Relaxed structures from a DFT study of interstitial O at the I2 stacking fault on (0001) in Ru (P63/mmc)

They can include metastable forms and reference structures, such as a clean host or a free molecule. Learned potentials proposed many of the starting structures, and made any amorphous part.

A guest at one site (ORu144), relaxed in r2SCAN:
145
Lattice="8.1128 -4.6839 0 0 9.3679 0 -1.3521 -0.7807 25.6536" pbc="T T T"
Ru 6.763 -3.903 2.082
Ru 2.706 -1.559 2.085
Ru 5.41 -1.56 2.082
Ru 1.353 0.781 2.085
Ru 4.058 0.781 2.084
Ru 6.762 0.781 2.083
Ru 0.003 3.123 2.085
Ru 2.705 3.124 2.084
Ru 5.409 3.123 2.086
Ru 1.354 5.466 2.082
Ru 4.057 5.465 2.083
Ru 0.001 7.808 2.082
Ru 4.058 -2.338 4.209
Ru 6.765 -2.339 4.209
Ru 0.003 0.002 4.214
Ru 2.708 0.001 4.214
Ru 5.413 0.002 4.214
Ru 1.355 2.345 4.214
Ru 4.06 2.344 4.213
Ru 6.762 2.346 4.208
Ru 0.004 4.684 4.209
Ru 2.708 4.687 4.214
Ru 5.412 4.683 4.208
Ru 1.357 7.029 4.209
Ru 6.755 -3.903 6.337
Ru 5.412 -1.567 6.338
Ru 1.352 0.78 6.343
Ru 4.059 0.78 6.343
Ru 6.769 0.781 6.338
Ru 2.705 3.125 6.343
Ru 1.349 5.47 6.338
Ru 4.061 5.471 6.338
Ru -0.003 7.802 6.337
Ru 2.705 -1.557 6.357
Ru 0.004 3.121 6.357
Ru 5.406 3.121 6.358
Ru -0.023 -0.013 8.435
Ru 5.437 -0.014 8.436
Ru 2.706 4.716 8.436
Ru 6.769 -2.35 8.458
Ru 4.063 -2.332 8.459
Ru 2.705 -0.002 8.459
Ru 1.351 2.344 8.459
Ru 4.062 2.345 8.457
Ru 6.757 2.334 8.458
Ru 0.012 4.685 8.459
Ru 5.4 4.685 8.458
Ru 1.349 7.037 8.458
Ru 4.27 0.648 10.545
Ru 1.126 0.65 10.548
Ru 2.696 3.374 10.545
Ru 6.738 -3.948 10.599
Ru 2.697 -1.567 10.612
Ru 5.444 -1.559 10.601
Ru 6.766 0.736 10.598
Ru -0.009 3.119 10.612
Ru 5.402 3.119 10.611
Ru 1.371 5.494 10.601
Ru 4.02 5.492 10.598
Ru -0.05 7.81 10.599
O 2.701 1.559 11.192
Ru 5.416 -3.119 12.84
Ru 6.781 -0.785 12.84
Ru 5.435 1.584 12.849
Ru 4.089 3.915 12.849
Ru 6.752 3.899 12.841
Ru 0.007 6.25 12.84
Ru 2.711 6.265 12.84
Ru 1.365 -0.805 12.851
Ru 4.056 -0.804 12.851
Ru -0.015 1.585 12.851
Ru 1.331 3.915 12.851
Ru 2.706 1.562 13.106
Ru 4.054 -2.349 14.986
Ru 6.754 -2.339 14.985
Ru -0.005 -0.003 14.984
Ru 2.702 -0.039 15.016
Ru 5.408 -0.003 14.982
Ru 6.762 2.345 14.985
Ru 1.317 2.36 15.016
Ru 4.089 2.361 15.018
Ru -0.008 4.685 14.986
Ru 2.702 4.685 14.982
Ru 5.411 4.683 14.985
Ru 1.351 7.019 14.985
Ru 5.408 -3.123 17.102
Ru 1.345 -0.785 17.104
Ru 4.062 -0.783 17.105
Ru 6.759 -0.781 17.1
Ru -0.007 1.557 17.104
Ru 2.704 1.561 17.119
Ru 5.413 1.557 17.105
Ru 1.352 3.91 17.105
Ru 4.055 3.909 17.105
Ru 6.761 3.903 17.1
Ru 0 6.245 17.102
Ru 2.703 6.244 17.1
Ru 4.053 -2.345 19.235
Ru 6.755 -2.344 19.236
Ru -0.005 -0.003 19.241
Ru 2.7 -0.006 19.235
Ru 5.406 -0.003 19.24
Ru 1.345 2.341 19.235
Ru 4.055 2.341 19.236
Ru 6.759 2.341 19.235
Ru -0.005 4.683 19.235
Ru 2.7 4.684 19.24
Ru 5.407 4.683 19.235
Ru 1.348 7.022 19.236
Ru 5.407 -3.124 21.366
Ru 1.351 -0.782 21.363
Ru 4.055 -0.782 21.364
Ru 6.761 -0.783 21.365
Ru -0.002 1.561 21.363
Ru 2.703 1.561 21.365
Ru 5.407 1.562 21.362
Ru 1.35 3.903 21.364
Ru 4.056 3.902 21.362
Ru 6.758 3.902 21.367
Ru -0.002 6.245 21.366
Ru 2.702 6.246 21.365
Ru 4.055 -2.343 23.49
Ru 6.759 -2.343 23.49
Ru -0.003 -0.002 23.489
Ru 2.702 -0.001 23.485
Ru 5.406 -0.001 23.489
Ru 1.35 2.341 23.485
Ru 4.054 2.341 23.489
Ru 6.758 2.341 23.489
Ru -0.002 4.683 23.49
Ru 2.702 4.682 23.489
Ru 5.407 4.682 23.489
Ru 1.35 7.024 23.49
Ru 2.705 -3.121 25.612
Ru 5.412 -3.121 25.612
Ru -1.35 -0.779 25.616
Ru 1.355 -0.779 25.611
Ru 4.058 -0.779 25.615
Ru 0.003 1.563 25.611
Ru 2.707 1.563 25.615
Ru 5.409 1.563 25.612
Ru -1.35 3.903 25.612
Ru 1.354 3.904 25.615
Ru 4.058 3.903 25.612
Ru 0.003 6.248 25.612

A guest at one site (ORu144), relaxed in r2SCAN:
145
Lattice="8.1128 -4.6839 0 0 9.3679 0 -1.3521 -0.7807 25.6536" pbc="T T T"
Ru 6.761 -3.903 2.085
Ru 2.706 -1.561 2.08
Ru 5.409 -1.559 2.081
Ru 1.352 0.781 2.085
Ru 4.059 0.78 2.08
Ru 6.761 0.781 2.082
Ru 0.001 3.124 2.08
Ru 2.705 3.125 2.08
Ru 5.41 3.123 2.08
Ru 1.354 5.465 2.081
Ru 4.057 5.465 2.082
Ru 0.001 7.807 2.085
Ru 4.061 -2.341 4.208
Ru 6.761 -2.339 4.213
Ru 0.004 0.002 4.202
Ru 2.708 0.004 4.211
Ru 5.411 0.002 4.212
Ru 1.357 2.344 4.211
Ru 4.057 2.342 4.209
Ru 6.764 2.341 4.212
Ru 0.003 4.688 4.208
Ru 2.707 4.685 4.212
Ru 5.41 4.688 4.212
Ru 1.355 7.025 4.213
Ru 6.76 -3.902 6.34
Ru 2.705 -1.562 6.333
Ru 5.409 -1.56 6.35
Ru 1.353 0.781 6.343
Ru 4.057 0.779 6.349
Ru 0 3.124 6.333
Ru 2.703 3.124 6.349
Ru 5.408 3.123 6.331
Ru 1.354 5.464 6.35
Ru 0.001 7.806 6.34
Ru 6.76 0.781 6.351
Ru 4.056 5.464 6.351
Ru 4.056 -2.341 8.448
Ru 0.001 0 8.436
Ru 4.06 2.344 8.445
Ru 0.001 4.683 8.448
Ru 6.761 -2.336 8.462
Ru 2.713 -0.002 8.462
Ru 5.41 0.001 8.463
Ru 6.757 2.338 8.461
Ru 1.355 2.351 8.462
Ru 2.705 4.685 8.463
Ru 5.403 4.683 8.461
Ru 1.358 7.023 8.462
Ru 6.635 -3.838 10.538
Ru 1.465 0.846 10.536
Ru -0.006 7.665 10.538
Ru 2.725 -1.583 10.587
Ru 5.402 -1.581 10.608
Ru 4.034 0.784 10.605
Ru 6.766 0.786 10.609
Ru 2.696 3.102 10.605
Ru 5.371 3.101 10.587
Ru -0.008 3.152 10.587
Ru 1.331 5.469 10.608
Ru 4.063 5.467 10.609
O 0 0 11.721
Ru 4.049 -0.783 12.833
Ru 6.781 -0.785 12.834
Ru 5.417 1.582 12.836
Ru 1.347 3.898 12.833
Ru 4.079 3.9 12.836
Ru 2.711 6.265 12.834
Ru 5.387 -3.101 12.855
Ru 1.477 -0.846 12.904
Ru 2.742 1.583 12.855
Ru 0.006 1.703 12.904
Ru 6.647 3.838 12.905
Ru 0.008 6.216 12.855
Ru 4.057 -2.343 14.993
Ru 6.755 -2.339 14.979
Ru -0.001 0 15.005
Ru 2.71 0.001 14.98
Ru 5.407 -0.001 14.979
Ru 1.356 2.346 14.98
Ru 4.053 2.34 14.996
Ru 6.758 2.333 14.98
Ru -0.001 4.685 14.993
Ru 2.703 4.684 14.979
Ru 5.4 4.686 14.98
Ru 1.351 7.02 14.979
Ru 5.408 -3.122 17.109
Ru 1.353 -0.782 17.101
Ru 4.056 -0.78 17.091
Ru 6.759 -0.78 17.092
Ru -0.001 1.563 17.101
Ru 2.705 1.562 17.111
Ru 5.409 1.56 17.092
Ru 1.353 3.903 17.091
Ru 4.056 3.905 17.092
Ru 6.759 3.903 17.098
Ru 0 6.244 17.109
Ru 2.704 6.244 17.092
Ru 4.052 -2.343 19.233
Ru 6.758 -2.341 19.229
Ru -0.004 -0.002 19.24
Ru 2.703 -0.004 19.23
Ru 5.406 -0.001 19.229
Ru 1.348 2.343 19.23
Ru 4.056 2.342 19.232
Ru 6.755 2.34 19.23
Ru -0.003 4.68 19.233
Ru 2.702 4.682 19.229
Ru 5.404 4.68 19.23
Ru 1.351 7.023 19.229
Ru 5.407 -3.123 21.361
Ru 1.351 -0.781 21.357
Ru 4.056 -0.781 21.359
Ru 6.759 -0.781 21.36
Ru -0.001 1.561 21.357
Ru 2.703 1.561 21.361
Ru 5.408 1.559 21.361
Ru 1.352 3.903 21.359
Ru 4.054 3.904 21.361
Ru 6.761 3.903 21.357
Ru -0.001 6.244 21.361
Ru 2.703 6.244 21.36
Ru 4.053 -2.343 23.486
Ru 6.76 -2.344 23.483
Ru -0.003 -0.001 23.487
Ru 2.701 -0.002 23.485
Ru 5.407 -0.001 23.489
Ru 1.349 2.341 23.485
Ru 4.055 2.342 23.484
Ru 6.759 2.342 23.482
Ru -0.002 4.682 23.486
Ru 2.702 4.683 23.489
Ru 5.407 4.682 23.482
Ru 1.35 7.026 23.483
Ru 2.707 -3.122 25.609
Ru 5.41 -3.123 25.612
Ru -1.35 -0.779 25.608
Ru 1.353 -0.779 25.613
Ru 4.058 -0.78 25.606
Ru 0.002 1.561 25.613
Ru 2.705 1.562 25.611
Ru 5.412 1.563 25.61
Ru -1.35 3.906 25.609
Ru 1.354 3.905 25.606
Ru 4.059 3.905 25.61
Ru 0.001 6.247 25.612

A guest at one site (ORu144), relaxed in r2SCAN:
145
Lattice="8.1128 -4.6839 0 0 9.3679 0 -1.3521 -0.7807 25.6536" pbc="T T T"
Ru 6.762 -3.902 2.079
Ru 2.705 -1.56 2.074
Ru 5.41 -1.559 2.078
Ru 1.353 0.782 2.079
Ru 4.058 0.781 2.077
Ru 6.761 0.781 2.077
Ru 0.002 3.123 2.074
Ru 2.705 3.124 2.077
Ru 5.41 3.124 2.074
Ru 1.355 5.465 2.078
Ru 4.057 5.465 2.077
Ru 0.001 7.807 2.079
Ru 4.06 -2.341 4.206
Ru 6.764 -2.333 4.205
Ru 0.003 0.002 4.198
Ru 2.714 0 4.207
Ru 5.411 0.002 4.21
Ru 4.058 2.343 4.205
Ru 6.758 2.339 4.206
Ru 1.357 2.351 4.207
Ru 0.003 4.687 4.206
Ru 2.707 4.686 4.21
Ru 5.405 4.683 4.206
Ru 1.361 7.024 4.205
Ru 6.729 -3.883 6.302
Ru 2.711 -1.566 6.339
Ru 1.386 0.8 6.305
Ru -0.001 3.131 6.339
Ru 5.402 3.119 6.339
Ru 0.001 7.769 6.302
Ru 5.406 -1.561 6.351
Ru 4.059 0.785 6.351
Ru 6.763 0.779 6.352
Ru 2.709 3.123 6.351
Ru 1.351 5.463 6.351
Ru 4.056 5.468 6.352
Ru 0 0 8.222
Ru 4.051 -2.336 8.462
Ru 6.755 -2.344 8.46
Ru 2.708 0.008 8.459
Ru 5.411 0.001 8.476
Ru 1.361 2.341 8.459
Ru 4.066 2.348 8.462
Ru 6.768 2.337 8.459
Ru 0.002 4.676 8.462
Ru 2.706 4.686 8.476
Ru 5.408 4.693 8.459
Ru 1.348 7.022 8.46
O -0.006 -0.003 10.147
Ru 2.696 -1.572 10.598
Ru 5.355 -1.562 10.605
Ru 6.773 0.735 10.603
Ru 4.073 0.815 10.603
Ru -0.013 3.121 10.598
Ru 2.743 3.12 10.603
Ru 5.395 3.115 10.598
Ru 1.324 5.419 10.605
Ru 4.023 5.499 10.603
Ru 6.519 -3.77 10.736
Ru 1.582 0.913 10.739
Ru -0.006 7.531 10.736
Ru 5.4 -3.114 12.875
Ru 1.364 -0.779 12.865
Ru 4.068 -0.766 12.854
Ru 6.758 -0.779 12.854
Ru 0.007 1.57 12.865
Ru 2.717 1.569 12.871
Ru 5.425 1.559 12.853
Ru 1.37 3.906 12.854
Ru 4.063 3.919 12.853
Ru 6.763 3.905 12.87
Ru 0.003 6.234 12.875
Ru 2.704 6.243 12.854
Ru 4.036 -2.331 14.997
Ru 6.756 -2.342 14.992
Ru -0.001 0 14.986
Ru 2.705 0 14.992
Ru 5.406 -0.001 14.979
Ru 1.352 2.343 14.992
Ru 6.759 2.338 14.992
Ru 4.073 2.352 14.999
Ru -0.001 4.661 14.997
Ru 2.702 4.682 14.979
Ru 5.404 4.685 14.992
Ru 1.35 7.022 14.992
Ru 5.404 -3.12 17.096
Ru 1.349 -0.779 17.102
Ru 4.057 -0.779 17.101
Ru 6.758 -0.78 17.1
Ru -0.001 1.558 17.102
Ru 2.708 1.563 17.094
Ru 5.409 1.559 17.1
Ru 1.353 3.903 17.101
Ru 4.054 3.905 17.1
Ru 6.761 3.904 17.101
Ru 0 6.24 17.096
Ru 2.703 6.243 17.1
Ru 4.053 -2.344 19.233
Ru 6.757 -2.344 19.232
Ru -0.005 -0.002 19.229
Ru 2.7 -0.001 19.231
Ru 5.404 -0.002 19.229
Ru 1.348 2.339 19.231
Ru 4.055 2.341 19.231
Ru 6.758 2.341 19.231
Ru -0.004 4.682 19.233
Ru 2.7 4.681 19.229
Ru 5.406 4.682 19.231
Ru 1.348 7.024 19.232
Ru 5.407 -3.124 21.359
Ru 1.35 -0.78 21.36
Ru 4.056 -0.781 21.359
Ru 6.758 -0.781 21.36
Ru -0.001 1.559 21.36
Ru 2.702 1.56 21.357
Ru 5.408 1.56 21.361
Ru 1.351 3.903 21.359
Ru 4.055 3.904 21.361
Ru 6.76 3.903 21.36
Ru -0.002 6.245 21.359
Ru 2.703 6.243 21.36
Ru 4.054 -2.343 23.484
Ru 6.758 -2.342 23.483
Ru -0.002 -0.001 23.483
Ru 2.703 0 23.483
Ru 5.407 -0.001 23.483
Ru 1.351 2.341 23.483
Ru 4.054 2.341 23.483
Ru 6.759 2.341 23.484
Ru -0.002 4.683 23.484
Ru 2.702 4.683 23.483
Ru 5.407 4.683 23.484
Ru 1.35 7.024 23.483
Ru 2.707 -3.122 25.607
Ru 5.41 -3.121 25.607
Ru -1.35 -0.779 25.598
Ru 1.354 -0.778 25.607
Ru 4.058 -0.78 25.608
Ru 6.762 -0.778 25.607
Ru 0.003 1.562 25.607
Ru 2.705 1.562 25.606
Ru 5.411 1.562 25.607
Ru 1.354 3.905 25.608
Ru 4.059 3.906 25.607
Ru 0.002 6.246 25.607

A guest at one site (ORu144), relaxed in r2SCAN:
145
Lattice="8.1128 -4.6839 0 0 9.3679 0 -1.3521 -0.7807 25.6536" pbc="T T T"
Ru 6.763 -3.902 2.088
Ru 2.706 -1.56 2.087
Ru 5.411 -1.561 2.088
Ru 1.354 0.782 2.088
Ru 4.058 0.782 2.084
Ru 6.763 0.782 2.087
Ru 0.002 3.123 2.087
Ru 2.706 3.123 2.084
Ru 5.41 3.123 2.083
Ru 1.354 5.466 2.088
Ru 4.058 5.466 2.087
Ru 0.002 7.808 2.088
Ru 4.061 -2.34 4.213
Ru 6.765 -2.34 4.215
Ru 0.004 0.002 4.212
Ru 2.709 0.003 4.214
Ru 5.412 0.003 4.21
Ru 1.357 2.345 4.214
Ru 4.06 2.344 4.215
Ru 6.764 2.344 4.212
Ru 0.004 4.687 4.213
Ru 2.708 4.685 4.21
Ru 5.412 4.685 4.212
Ru 1.356 7.028 4.215
Ru 6.762 -3.904 6.343
Ru 2.706 -1.56 6.34
Ru 5.41 -1.56 6.342
Ru 1.352 0.781 6.346
Ru 4.059 0.781 6.346
Ru 6.76 0.781 6.345
Ru 0.002 3.123 6.34
Ru 2.706 3.125 6.346
Ru 5.408 3.122 6.343
Ru 1.354 5.465 6.342
Ru 4.056 5.464 6.345
Ru 0 7.808 6.343
Ru 4.058 -2.339 8.445
Ru 6.764 -2.342 8.445
Ru 0 0 8.448
Ru 2.707 0 8.449
Ru 5.413 -0.001 8.449
Ru 1.354 2.344 8.449
Ru 4.058 2.343 8.449
Ru 6.762 2.343 8.446
Ru 0.003 4.684 8.445
Ru 2.706 4.688 8.449
Ru 5.41 4.684 8.446
Ru 1.354 7.029 8.445
Ru 6.74 -3.907 10.573
Ru 2.695 -1.572 10.572
Ru 5.411 -1.58 10.573
Ru 1.346 0.777 10.579
Ru 4.048 0.781 10.576
Ru 6.767 0.775 10.574
Ru -0.014 3.12 10.572
Ru 2.7 3.115 10.576
Ru 5.401 3.118 10.572
Ru 1.337 5.476 10.573
Ru 4.055 5.473 10.574
Ru -0.014 7.79 10.573
Ru 5.415 -3.119 12.809
Ru 1.319 -0.78 12.78
Ru 4.108 -0.781 12.785
Ru 6.752 -0.764 12.796
Ru -0.016 1.532 12.78
Ru 5.447 1.532 12.783
Ru 2.711 1.565 12.754
Ru 1.378 3.948 12.785
Ru 6.788 3.919 12.796
Ru 4.05 3.951 12.783
Ru 0.006 6.249 12.809
Ru 2.715 6.229 12.796
Ru 2.703 -0.172 14.81
Ru 1.202 2.427 14.81
Ru 4.205 2.428 14.812
Ru 4.057 -2.35 14.958
Ru 6.752 -2.34 14.96
Ru 0.001 0.001 14.959
Ru 5.403 0.001 14.96
Ru 6.766 2.345 14.958
Ru -0.007 4.689 14.958
Ru 2.703 4.678 14.96
Ru 5.414 4.688 14.958
Ru 1.35 7.018 14.96
O 2.703 1.561 15.603
Ru 5.41 -3.123 17.076
Ru 1.36 -0.788 17.104
Ru 4.05 -0.786 17.105
Ru 6.759 -0.778 17.081
Ru -0.002 1.572 17.104
Ru 5.412 1.571 17.104
Ru 1.345 3.9 17.105
Ru 4.067 3.902 17.104
Ru 6.765 3.906 17.082
Ru 0 6.247 17.076
Ru 2.706 6.242 17.081
Ru 2.704 1.561 17.479
Ru 4.05 -2.349 19.23
Ru 6.757 -2.337 19.23
Ru -0.011 -0.006 19.235
Ru 5.413 -0.007 19.235
Ru 6.76 2.347 19.23
Ru -0.009 4.681 19.23
Ru 2.701 4.691 19.235
Ru 5.413 4.681 19.23
Ru 1.354 7.02 19.23
Ru 2.702 -0.07 19.311
Ru 1.291 2.375 19.311
Ru 4.114 2.375 19.312
Ru 5.407 -3.124 21.368
Ru 1.338 -0.788 21.379
Ru 4.069 -0.788 21.378
Ru 6.76 -0.781 21.371
Ru -0.014 1.553 21.379
Ru 2.703 1.561 21.381
Ru 5.422 1.553 21.379
Ru 1.352 3.917 21.378
Ru 4.056 3.919 21.379
Ru 6.76 3.903 21.373
Ru -0.001 6.245 21.368
Ru 2.704 6.244 21.371
Ru 4.056 -2.345 23.498
Ru 6.757 -2.343 23.499
Ru -0.002 -0.001 23.506
Ru 2.703 -0.003 23.496
Ru 5.407 -0.002 23.506
Ru 1.349 2.342 23.496
Ru 4.056 2.342 23.496
Ru 6.761 2.342 23.499
Ru -0.003 4.685 23.498
Ru 2.702 4.683 23.506
Ru 5.409 4.685 23.499
Ru 1.35 7.023 23.499
Ru 2.707 -3.12 25.621
Ru 5.41 -3.121 25.62
Ru -1.35 -0.78 25.621
Ru 1.355 -0.779 25.62
Ru 4.059 -0.78 25.62
Ru 0.002 1.563 25.62
Ru 2.706 1.562 25.625
Ru 5.412 1.563 25.62
Ru -1.348 3.904 25.621
Ru 1.354 3.905 25.62
Ru 4.06 3.905 25.62
Ru 0.002 6.246 25.62

A guest at one site (ORu144), relaxed in r2SCAN:
145
Lattice="8.1128 -4.6839 0 0 9.3679 0 -1.3521 -0.7807 25.6536" pbc="T T T"
Ru 4.056 2.342 0.34
Ru 6.769 -3.904 2.098
Ru 2.709 -1.566 2.099
Ru 5.405 -1.566 2.099
Ru 1.345 0.777 2.103
Ru 6.769 0.776 2.102
Ru -0.002 3.129 2.099
Ru 1.346 5.464 2.099
Ru 4.057 5.474 2.102
Ru 0.004 7.814 2.098
Ru 4.058 0.715 2.177
Ru 2.648 3.157 2.177
Ru 5.467 3.156 2.176
Ru 4.059 -2.34 4.24
Ru 6.763 -2.341 4.235
Ru 0.003 0.002 4.242
Ru 2.694 -0.005 4.246
Ru 5.425 -0.004 4.247
Ru 1.342 2.336 4.246
Ru 6.776 2.335 4.246
Ru 0.003 4.686 4.24
Ru 2.709 4.7 4.247
Ru 5.41 4.7 4.246
Ru 1.354 7.028 4.235
Ru 4.059 2.344 4.25
Ru 6.762 -3.902 6.376
Ru 2.704 -1.563 6.377
Ru 5.41 -1.563 6.376
Ru 1.351 0.78 6.382
Ru 4.056 0.778 6.373
Ru 6.761 0.78 6.383
Ru -0.002 3.123 6.377
Ru 2.702 3.124 6.373
Ru 5.41 3.124 6.373
Ru 1.351 5.467 6.376
Ru 4.056 5.466 6.383
Ru 0.002 7.807 6.376
Ru 4.057 -2.34 8.483
Ru 6.761 -2.342 8.48
Ru 0 0 8.483
Ru 2.705 0 8.48
Ru 5.409 0 8.481
Ru 1.353 2.343 8.48
Ru 4.057 2.343 8.483
Ru 6.762 2.343 8.481
Ru 0.002 4.683 8.483
Ru 2.704 4.684 8.481
Ru 5.41 4.685 8.481
Ru 1.353 7.026 8.48
Ru 6.753 -3.906 10.608
Ru 2.694 -1.568 10.608
Ru 5.403 -1.569 10.607
Ru 1.343 0.776 10.607
Ru 4.047 0.779 10.6
Ru 6.751 0.775 10.605
Ru -0.011 3.117 10.608
Ru 2.698 3.116 10.6
Ru 5.397 3.116 10.6
Ru 1.343 5.464 10.607
Ru 4.047 5.459 10.605
Ru -0.006 7.801 10.608
Ru 5.417 -3.118 12.825
Ru 1.361 -0.774 12.828
Ru 4.063 -0.776 12.829
Ru 6.771 -0.777 12.824
Ru 0.01 1.566 12.828
Ru 2.713 1.566 12.824
Ru 5.416 1.566 12.828
Ru 1.359 3.907 12.829
Ru 4.064 3.908 12.828
Ru 6.766 3.907 12.823
Ru 0.009 6.251 12.825
Ru 2.713 6.252 12.824
Ru 4.055 -2.342 14.949
Ru 6.759 -2.343 14.95
Ru 6.759 2.341 14.949
Ru -0.001 4.683 14.949
Ru 5.407 4.683 14.949
Ru 1.35 7.025 14.95
Ru -0.002 -0.001 14.951
Ru 2.703 -0.001 14.951
Ru 5.406 0 14.951
Ru 1.351 2.341 14.951
Ru 4.054 2.341 14.951
Ru 2.703 4.682 14.951
Ru 5.407 -3.123 17.058
Ru 1.354 -0.781 17.056
Ru 4.054 -0.782 17.056
Ru 6.762 -0.782 17.051
Ru 0 1.563 17.056
Ru 2.704 1.561 17.051
Ru 5.408 1.564 17.056
Ru 1.349 3.902 17.056
Ru 4.058 3.902 17.056
Ru 6.757 3.901 17.051
Ru -0.001 6.245 17.058
Ru 2.704 6.247 17.051
Ru 4.054 -2.349 19.188
Ru 6.752 -2.343 19.188
Ru -0.005 -0.003 19.176
Ru 2.701 -0.009 19.196
Ru 5.405 -0.003 19.176
Ru 1.343 2.344 19.196
Ru 4.058 2.343 19.197
Ru 6.762 2.342 19.187
Ru -0.007 4.685 19.188
Ru 2.7 4.683 19.176
Ru 5.409 4.685 19.187
Ru 1.347 7.019 19.188
Ru 5.406 -3.124 21.331
Ru 1.324 -0.801 21.305
Ru 4.082 -0.799 21.304
Ru 6.751 -0.777 21.313
Ru -0.031 1.547 21.305
Ru 5.436 1.546 21.304
Ru 2.702 1.56 21.29
Ru 1.349 3.935 21.304
Ru 4.057 3.935 21.304
Ru 6.766 3.907 21.313
Ru -0.003 6.244 21.331
Ru 2.703 6.236 21.313
Ru 2.701 -0.182 23.34
Ru 1.193 2.43 23.34
Ru 4.211 2.431 23.34
Ru 4.052 -2.352 23.473
Ru 6.751 -2.338 23.474
Ru -0.002 -0.001 23.472
Ru 5.404 -0.002 23.472
Ru 6.764 2.347 23.474
Ru -0.011 4.685 23.473
Ru 2.701 4.681 23.472
Ru 5.414 4.685 23.474
Ru 1.351 7.016 23.474
O 2.702 1.56 24.118
Ru 5.411 -3.122 25.608
Ru -1.346 -0.777 25.613
Ru 1.358 -0.788 25.634
Ru 4.054 -0.787 25.635
Ru 6.759 -0.777 25.611
Ru -0.003 1.57 25.634
Ru 5.415 1.57 25.634
Ru 1.345 3.905 25.635
Ru 4.067 3.905 25.634
Ru 0.002 6.247 25.608
Ru 2.707 6.242 25.611

A guest at one site (ORu144), relaxed in r2SCAN:
145
Lattice="8.1128 -4.6839 0 0 9.3679 0 -1.3521 -0.7807 25.6536" pbc="T T T"
Ru 2.705 -0.154 0.018
Ru 1.219 2.42 0.018
Ru 4.193 2.421 0.018
Ru 6.759 -3.903 2.11
Ru 2.706 -1.577 2.125
Ru 5.412 -1.563 2.109
Ru 1.348 0.778 2.11
Ru 4.063 0.778 2.108
Ru 6.765 0.781 2.109
Ru -0.013 3.132 2.125
Ru 2.706 3.13 2.108
Ru 5.425 3.132 2.124
Ru 1.352 5.468 2.109
Ru 4.059 5.468 2.109
Ru -0.001 7.805 2.11
Ru 4.064 -2.34 4.242
Ru 6.761 -2.343 4.241
Ru 0.003 0.002 4.236
Ru 2.708 0.001 4.232
Ru 5.412 0.002 4.235
Ru 1.355 2.345 4.232
Ru 4.061 2.344 4.232
Ru 6.767 2.341 4.243
Ru 0.005 4.689 4.242
Ru 2.708 4.686 4.235
Ru 5.411 4.689 4.243
Ru 1.351 7.027 4.241
Ru 6.764 -3.904 6.377
Ru 2.704 -1.561 6.376
Ru 5.41 -1.559 6.377
Ru 1.354 0.782 6.372
Ru 4.056 0.781 6.372
Ru 6.76 0.78 6.376
Ru 0.001 3.122 6.376
Ru 2.704 3.122 6.372
Ru 5.408 3.122 6.376
Ru 1.355 5.465 6.377
Ru 4.055 5.464 6.376
Ru 0 7.81 6.377
Ru 4.057 -2.342 8.483
Ru 6.761 -2.341 8.483
Ru 0.002 0.001 8.484
Ru 2.706 0.001 8.483
Ru 5.409 0.002 8.484
Ru 1.354 2.343 8.483
Ru 4.057 2.343 8.482
Ru 6.762 2.343 8.483
Ru 0.001 4.685 8.483
Ru 2.706 4.684 8.484
Ru 5.41 4.685 8.483
Ru 1.353 7.026 8.483
Ru 6.753 -3.909 10.61
Ru 2.697 -1.565 10.61
Ru 5.4 -1.566 10.611
Ru 1.342 0.775 10.607
Ru 4.048 0.776 10.608
Ru 6.75 0.776 10.611
Ru -0.007 3.118 10.61
Ru 2.696 3.118 10.608
Ru 5.4 3.118 10.611
Ru 1.344 5.459 10.611
Ru 4.047 5.458 10.611
Ru -0.009 7.803 10.61
Ru 5.419 -3.118 12.836
Ru 1.36 -0.776 12.838
Ru 4.063 -0.776 12.836
Ru 6.769 -0.776 12.836
Ru 0.008 1.566 12.838
Ru 2.715 1.567 12.839
Ru 5.416 1.567 12.836
Ru 1.36 3.907 12.836
Ru 4.065 3.907 12.836
Ru 6.769 3.908 12.836
Ru 0.009 6.252 12.836
Ru 2.712 6.25 12.836
Ru 4.056 -2.343 14.963
Ru 6.76 -2.344 14.963
Ru -0.001 -0.001 14.965
Ru 2.703 -0.001 14.963
Ru 5.408 -0.001 14.964
Ru 1.35 2.341 14.963
Ru 4.054 2.341 14.963
Ru 6.759 2.341 14.964
Ru -0.001 4.684 14.963
Ru 2.703 4.684 14.964
Ru 5.407 4.683 14.964
Ru 1.35 7.026 14.963
Ru 5.409 -3.122 17.07
Ru 1.352 -0.78 17.075
Ru 4.056 -0.78 17.071
Ru 6.759 -0.783 17.07
Ru 0.001 1.561 17.075
Ru 2.702 1.56 17.074
Ru 5.406 1.562 17.07
Ru 1.352 3.903 17.071
Ru 4.056 3.9 17.07
Ru 6.761 3.904 17.071
Ru 0.001 6.246 17.07
Ru 2.701 6.245 17.07
Ru 4.051 -2.347 19.204
Ru 6.757 -2.344 19.211
Ru -0.004 -0.002 19.215
Ru 2.701 -0.003 19.214
Ru 5.408 0.001 19.205
Ru 1.348 2.341 19.214
Ru 4.053 2.34 19.21
Ru 6.758 2.336 19.204
Ru -0.007 4.682 19.204
Ru 2.705 4.683 19.205
Ru 5.402 4.685 19.204
Ru 1.349 7.024 19.211
Ru 5.404 -3.123 21.337
Ru 1.351 -0.788 21.338
Ru 4.069 -0.79 21.322
Ru 6.757 -0.779 21.337
Ru -0.007 1.564 21.338
Ru 2.708 1.563 21.336
Ru 5.41 1.561 21.337
Ru 1.35 3.919 21.322
Ru 4.057 3.905 21.337
Ru 6.744 3.894 21.322
Ru -0.003 6.242 21.337
Ru 2.704 6.242 21.337
Ru -0.136 -0.079 23.429
Ru 2.837 -0.078 23.429
Ru 1.351 2.496 23.429
Ru 4.06 -2.334 23.479
Ru 6.729 -2.327 23.456
Ru 5.401 -0.011 23.48
Ru 4.082 2.357 23.455
Ru 6.753 2.35 23.48
Ru 0.009 4.683 23.479
Ru 2.691 4.683 23.48
Ru 5.412 4.673 23.48
Ru 1.349 6.991 23.456
O 1.352 0.781 24.55
Ru 5.416 -3.112 25.62
Ru 4.088 -0.795 25.644
Ru 6.757 -0.789 25.621
Ru 5.405 1.572 25.62
Ru 1.355 3.938 25.644
Ru 4.064 3.895 25.62
Ru 6.735 3.888 25.645
Ru 0.013 6.247 25.62
Ru 2.695 6.246 25.621
